Relaxed surfaces of ZnC2O4 (P21/c)

Miller indices refer to the conventional cell with roughly a = 5.4 Å, b = 5.3 Å, c = 6.3 Å, beta = 119.6°. A slab's termination, or an adsorbate's site, needn't be the most stable one. Unless it was free, the lattice is the bulk crystal's, which may come from another functional.

A (001) slab (8 C, 16 O and 4 Zn atoms), relaxed in r2SCAN:
28
Lattice="5.1176 0 0 0 5.3305 0 0 0 23.8237" pbc="T T F"
O 0.972 1.628 6.964
O 0.915 3.864 7.039
C 0.506 2.718 7.354
Zn 0.231 0.06 8.041
C 4.442 2.636 8.346
O 4.019 1.484 8.611
O 4.012 3.72 8.83
O 1.548 0.087 9.652
O 1.492 2.309 9.88
C 1.979 1.188 10.115
Zn 2.647 3.794 10.54
C 3.202 1.113 11.054
O 3.675 5.308 11.288
O 3.64 2.199 11.515
O 1.081 3.907 12.309
O 1.116 0.798 12.536
C 0.643 4.993 12.77
Zn 0.088 2.312 13.283
C 4.538 4.918 13.709
O 4.05 3.797 13.943
O 4.106 0.689 14.172
O 1.453 2.386 14.994
O 1.46 4.623 15.212
C 1.883 3.47 15.477
Zn 2.79 0.716 15.782
C 3.065 3.389 16.47
O 3.474 2.242 16.785
O 3.531 4.478 16.859

A (010) slab (8 C, 16 O and 4 Zn atoms), relaxed in r2SCAN:
28
Lattice="5.3305 0 0 2.2941 5.327 0 0 0 23.7659" pbc="T T F"
O 2.326 1.915 6.919
O 5.423 1.756 6.956
C 1.185 2.216 7.349
Zn 3.838 2.38 8.059
C 6.435 3.258 8.489
O 5.279 3.568 8.871
O 2.19 3.71 8.951
O 1.495 0.825 9.582
O 3.725 0.997 9.6
C 2.622 0.519 10.012
Zn 2.313 5.196 10.511
C 4.995 4.796 11.141
O 3.912 4.305 11.547
O 6.135 4.511 11.576
O 5.43 1.641 12.219
O 2.323 1.848 12.19
C 1.182 2.132 12.625
Zn 3.831 2.533 13.255
C 6.435 3.182 13.754
O 5.307 3.488 14.183
O 2.206 3.66 14.166
O 3.708 1.046 14.815
O 1.467 0.904 14.895
C 2.623 0.594 15.277
Zn 2.32 5.044 15.707
C 4.997 4.88 16.417
O 3.904 4.419 16.81
O 6.138 4.579 16.847

A (011) slab (12 C, 24 O and 6 Zn atoms), relaxed in r2SCAN:
42
Lattice="5.3305 0 0 2.2941 7.3869 0 0 0 24.1303" pbc="T T F"
O 5.399 7.3 7.017
O 5.329 0.061 7.083
C 6.496 7.304 7.612
O 6.807 4.762 8.012
C 2.624 4.284 8.169
O 3.711 4.917 8.171
Zn 3.826 7.223 8.266
C 2.71 2.769 8.411
O 1.625 2.14 8.464
O 3.861 2.294 8.558
Zn 5.344 3.588 8.614
C 6.444 7.138 9.155
O 5.303 6.986 9.661
O 7.532 7.171 9.798
O 5.417 3.731 10.675
O 2.309 3.925 10.785
C 1.189 3.77 11.302
O 1.495 1.27 11.787
C 2.629 0.767 11.96
O 3.715 1.411 11.969
Zn 0 0 12.065
Zn 3.812 3.693 12.065
O 3.91 5.976 12.162
C 4.996 6.62 12.17
O 6.129 6.117 12.343
C 6.436 3.617 12.828
O 5.315 3.462 13.345
O 2.208 3.656 13.455
O 0.093 0.216 14.333
O 2.321 0.401 14.469
C 1.181 0.249 14.976
Zn 2.28 3.799 15.516
O 3.763 5.093 15.573
C 4.914 4.618 15.72
O 6 5.247 15.666
Zn 3.799 0.164 15.865
O 3.913 2.47 15.959
C 5 3.103 15.962
O 0.818 2.625 16.119
C 1.128 0.083 16.519
O 2.296 7.326 17.048
O 2.226 0.087 17.113

A (012) slab (20 C, 40 O and 10 Zn atoms), relaxed in r2SCAN with the first 28 atoms held:
70
Lattice="5.3305 0 0 2.2941 11.5385 0 0 0 26.2513" pbc="T T F"
Zn 3.812 3.499 10.874
C 1.112 3.184 11.578
O 3.907 5.641 11.695
O 6.129 5.713 11.913
C 4.994 6.241 11.91
O 2.389 10.983 11.918
O 5.307 2.878 12.009
Zn 2.294 6.999 12.056
O 4.611 11.12 12.102
O 2.199 3.015 12.193
C 4.924 7.757 12.201
O 3.789 8.284 12.198
O 6.011 8.357 12.416
C 3.476 10.814 12.533
Zn 6.106 10.498 13.237
C 3.406 10.183 13.941
O 3.907 1.101 14.058
O 0.799 1.174 14.276
C 4.994 1.701 14.273
O 2.389 6.443 14.28
Zn 2.294 2.459 14.418
O 2.271 9.877 14.371
O 4.611 6.58 14.465
C 4.924 3.217 14.564
O 3.789 3.745 14.56
O 4.493 10.014 14.556
O 6.011 3.818 14.778
C 3.476 6.274 14.895
O 1.647 3.079 6.96
O 3.886 3.156 6.993
C 2.741 3.672 7.062
O 5.425 8.429 7.206
C 2.668 5.19 7.341
O 2.318 8.556 7.336
O 1.525 5.699 7.363
Zn 5.405 4.3 7.493
O 3.763 5.788 7.553
C 6.516 8.259 7.786
Zn 3.844 7.835 8.296
C 6.449 7.654 9.213
O 3.933 10.249 9.285
O 6.167 10.355 9.38
C 5.017 10.855 9.433
O 5.424 3.962 9.559
O 2.315 4.123 9.74
O 5.299 7.388 9.65
C 2.641 0.821 9.753
O 1.488 1.318 9.794
O 2.2 7.486 9.843
Zn 2.348 11.477 9.88
O 3.725 1.419 9.982
C 1.192 3.813 10.176
Zn 6.095 5.818 15.642
C 3.426 5.64 16.311
O 6.207 8.15 16.54
Zn 4.598 9.48 16.536
O 2.36 1.975 16.608
O 4.597 2.06 16.783
O 2.296 5.349 16.774
O 3.105 8.245 16.752
C 1.956 8.747 16.762
O 4.524 5.455 16.876
C 7.182 10.251 17.084
O 6.028 10.733 17.141
C 3.444 1.871 17.243
O 2.938 10.869 17.258
Zn 0.705 1.335 17.997
C 3.369 1.426 18.72
O 2.224 1.257 19.21
O 4.461 1.243 19.295
